Relaxed point defects in Li2NbTaO4 (Amm2)

Each is one defect in a periodic cell, named by the atoms that it adds and removes. Nearby atoms may have rearranged, and its site needn't be the most stable one. Unless it was free, the lattice is the bulk crystal's, which may come from another functional.

One interstitial H atom (HLi24Nb12O48Ta12, charge -1), relaxed in r2SCAN+rVV10:
97
Lattice="0 8.6758 -5.0092 0 8.6758 5.0092 10.397 0 0" pbc="T T T"
Li 2.576 8.7 -4.99
Li 7.842 8.674 -4.985
Nb 0.118 8.66 -3.333
H 1.915 8.726 -3.35
O 3.976 8.677 -3.297
O 6.585 8.678 -3.3
Li 7.8 4.338 -2.497
Li 2.573 4.351 -2.513
Li 2.575 7.262 -2.503
Li 7.844 7.25 -2.516
Li 2.574 10.125 -2.519
Li 7.847 10.101 -2.514
Li 7.803 13.011 -2.496
Nb 5.201 2.897 -1.671
O 1.335 5.812 -1.686
Nb 5.208 5.788 -1.671
O 9.033 5.818 -1.689
Ta 5.236 8.678 -1.666
O 9.078 8.679 -1.651
O 1.344 11.542 -1.686
O 9.046 11.528 -1.692
Nb 5.208 11.567 -1.671
O 1.317 8.655 -1.384
O 3.877 7.27 -0.859
O 3.876 10.085 -0.859
O 3.857 4.346 -0.798
O 6.543 4.342 -0.797
Nb 10.372 4.347 -0.84
Ta 10.377 7.221 -0.813
O 6.553 7.26 -0.844
O 6.553 10.095 -0.844
Ta 10.39 10.122 -0.819
O 3.856 13.012 -0.796
O 6.542 13.012 -0.797
Nb 10.376 13.004 -0.839
Li 2.602 2.949 -0.032
Li 7.815 2.893 -0.001
Li 2.573 5.796 -0.003
Li 7.801 5.781 -0.003
Li 2.601 8.676 0.048
Li 7.813 8.677 0.006
Li 2.576 11.562 -0.002
Li 7.803 11.568 -0.006
Li 2.595 14.429 -0.016
Li 7.81 14.455 -0.004
O 1.325 1.722 0.665
O 1.309 15.671 0.713
Nb 5.234 1.451 0.833
O 9.084 1.455 0.832
Ta 5.201 4.343 0.834
O 1.318 7.181 0.842
Nb 5.201 7.231 0.837
O 9.019 7.197 0.823
Nb 5.201 10.124 0.836
O 1.323 10.168 0.838
O 9.024 10.153 0.817
Ta 5.2 13.013 0.834
Nb 5.233 15.905 0.832
O 9.062 15.88 0.82
O 9.031 4.339 0.873
O 1.316 4.375 0.873
O 1.315 12.988 0.872
O 9.026 13.007 0.868
O 6.549 14.418 1.65
O 3.876 2.922 1.65
O 6.551 2.936 1.65
Ta 10.391 2.907 1.664
O 3.858 5.753 1.652
O 6.536 5.753 1.653
Ta 10.367 5.784 1.674
O 3.855 8.677 1.713
O 6.542 8.677 1.713
Nb 10.374 8.675 1.678
O 3.857 11.602 1.652
O 6.536 11.601 1.652
Ta 10.368 11.567 1.669
O 3.874 14.436 1.652
Ta 10.376 14.44 1.669
Li 2.576 4.336 2.499
Li 2.574 7.23 2.515
Li 7.801 7.236 2.504
Li 2.574 10.127 2.51
Li 7.802 10.116 2.502
O 1.321 5.807 3.3
Nb 5.2 5.784 3.339
O 9.024 5.813 3.32
Ta 5.206 8.678 3.343
O 9.023 11.536 3.318
O 1.317 11.553 3.286
O 1.33 8.677 3.368
O 9.044 8.675 3.379
O 6.549 7.259 4.148
O 6.551 10.095 4.149
Ta 10.382 7.22 4.167
O 3.872 7.269 4.165
O 3.875 10.089 4.163
Ta 10.385 10.134 4.163

One interstitial H atom (HLi24Nb12O48Ta12, atomic moments summing to 0.9 μB), loosely relaxed in r2SCAN+rVV10:
97
Lattice="0 8.6758 -5.0092 0 8.6758 5.0092 10.397 0 0" pbc="T T T"
Nb 5.208 7.236 -4.173
Nb 0.01 8.533 -3.412
O 3.865 8.682 -3.297
O 6.551 8.683 -3.297
Li 2.609 4.349 -2.494
Li 7.807 4.351 -2.495
Li 2.613 7.234 -2.499
Li 7.803 7.234 -2.498
H 0.009 10.147 -2.497
Li 2.602 10.128 -2.507
Li 7.814 10.123 -2.506
Li 2.619 13.032 -2.488
Li 7.796 13.029 -2.488
Nb 5.208 2.899 -1.666
O 1.349 5.826 -1.684
Nb 5.208 5.79 -1.665
O 9.067 5.826 -1.684
Ta 5.208 8.685 -1.666
O 1.365 11.575 -1.666
Nb 5.208 11.571 -1.67
O 9.051 11.576 -1.666
O 1.353 8.686 -1.603
O 9.062 8.687 -1.602
Ta 0.01 1.449 -0.821
O 3.861 4.344 -0.792
O 6.554 4.344 -0.792
Nb 0.009 4.351 -0.831
Ta 0.009 7.245 -0.837
O 3.869 7.269 -0.849
O 6.547 7.269 -0.849
Ta 0.01 10.143 -0.773
O 3.868 10.097 -0.85
O 6.548 10.097 -0.85
Nb 0.009 13.019 -0.829
O 3.867 13.021 -0.793
O 6.549 13.021 -0.793
Ta 0.01 15.892 -0.835
Li 2.613 0.008 0.004
Li 7.803 0.008 0.004
Li 2.616 2.886 -0.006
Li 7.8 2.888 -0.006
Li 2.611 5.796 -0.004
Li 7.804 5.796 -0.002
Li 2.616 8.671 -0.001
Li 7.8 8.67 0.004
Li 2.618 11.589 0.005
Li 7.797 11.587 0.004
Li 2.619 14.455 -0.004
Li 7.797 14.454 -0.004
O 1.358 1.503 0.807
Nb 5.208 1.455 0.839
O 9.059 1.502 0.807
Ta 5.208 4.345 0.837
O 1.349 7.21 0.819
Nb 5.208 7.236 0.837
O 9.066 7.211 0.819
Nb 5.208 10.128 0.835
O 1.35 10.169 0.831
O 9.066 10.169 0.831
Ta 5.208 13.02 0.84
O 1.407 15.825 0.786
O 9.009 15.825 0.786
O 1.346 4.359 0.876
O 9.07 4.359 0.876
O 1.346 13.01 0.878
O 9.07 13.011 0.879
O 3.869 2.933 1.656
O 6.547 2.934 1.655
Ta 0.009 2.955 1.658
Ta 0.009 5.801 1.667
O 3.868 5.758 1.654
O 6.548 5.758 1.653
Nb 0.01 8.686 1.684
O 3.862 8.683 1.711
O 6.554 8.683 1.711
Ta 0.01 11.576 1.689
O 3.868 11.607 1.656
O 6.548 11.607 1.656
O 3.872 14.432 1.657
O 6.545 14.431 1.657
Ta 0.01 14.452 1.658
Li 2.609 7.239 2.505
Li 7.807 7.239 2.508
Li 2.611 10.126 2.511
Li 7.805 10.128 2.512
O 1.352 5.82 3.313
Nb 5.208 5.795 3.339
O 9.064 5.82 3.313
Ta 5.208 8.682 3.341
O 1.347 11.541 3.329
O 9.069 11.541 3.329
O 1.342 8.686 3.384
O 9.075 8.686 3.384
O 3.871 7.271 4.157
O 6.545 7.271 4.156
O 3.869 10.095 4.159
O 6.547 10.095 4.158
